Relaxed surfaces of CuRhSi (Pnma)

Miller indices refer to the conventional cell with roughly a = 5.3 Å, b = 3.9 Å, c = 7.3 Å. A slab's termination, or an adsorbate's site, needn't be the most stable one. Unless it was free, the lattice is the bulk crystal's, which may come from another functional.

A (100) slab (12 Cu, 12 Rh and 12 Si atoms), relaxed in r2SCAN:
36
Lattice="3.9193 0 0 0 7.5404 0 0 0 29.112" pbc="T T F"
Cu 0.98 1.536 7.373
Si 2.939 2.803 7.941
Rh 0.98 4.156 8.139
Si 0.98 6.668 8.113
Rh 2.939 0.436 8.645
Cu 2.939 5.454 9.285
Cu 0.98 2.077 9.764
Si 0.98 4.552 10.491
Rh 0.98 7.027 10.558
Si 2.939 0.842 10.967
Rh 2.939 3.294 11.055
Cu 2.939 5.864 11.858
Cu 0.98 1.631 12.241
Rh 0.98 4.261 12.965
Si 0.98 6.677 13.136
Si 2.939 2.927 13.424
Rh 2.939 0.443 13.582
Cu 2.939 5.366 14.394
Cu 0.98 2.174 14.718
Rh 0.98 7.098 15.53
Si 0.98 4.614 15.688
Si 2.939 0.863 15.976
Rh 2.939 3.279 16.147
Cu 2.939 5.909 16.871
Cu 0.98 1.676 17.254
Rh 0.98 4.247 18.057
Si 0.98 6.698 18.145
Rh 2.939 0.513 18.554
Si 2.939 2.988 18.621
Cu 2.939 5.464 19.348
Cu 0.98 2.086 19.827
Rh 0.98 7.105 20.467
Si 2.939 0.872 20.999
Rh 2.939 3.384 20.973
Si 0.98 4.737 21.171
Cu 2.939 6.005 21.739

A (101) slab (12 Cu, 12 Rh and 12 Si atoms), relaxed in r2SCAN:
36
Lattice="3.9193 0 0 0 9.0721 0 0 0 26.083" pbc="T T F"
Si 0.98 1.604 7.413
Cu 2.939 3.204 7.482
Rh 2.939 5.855 7.671
Cu 0.98 8.226 7.813
Si 0.98 4.634 7.884
Rh 2.939 0.843 8.491
Si 2.939 7.638 9.163
Rh 0.98 2.728 9.567
Cu 2.939 4.443 9.841
Rh 0.98 6.375 9.756
Cu 0.98 0.021 10.233
Si 2.939 1.854 10.621
Si 0.98 4.599 11.383
Cu 2.939 6.306 11.582
Rh 2.939 8.985 12.008
Cu 0.98 1.88 12.112
Si 0.98 7.558 12.239
Rh 2.939 3.67 12.42
Rh 0.98 5.402 13.663
Si 2.939 1.514 13.844
Cu 2.939 7.192 13.971
Rh 0.98 0.088 14.075
Cu 0.98 2.766 14.501
Si 2.939 4.473 14.7
Si 0.98 7.218 15.462
Cu 2.939 9.051 15.85
Cu 0.98 4.629 16.242
Rh 2.939 2.697 16.327
Rh 2.939 6.345 16.516
Si 0.98 1.434 16.92
Rh 0.98 8.229 17.592
Si 2.939 4.438 18.199
Cu 2.939 0.846 18.27
Rh 0.98 3.217 18.412
Cu 0.98 5.868 18.601
Si 2.939 7.469 18.67
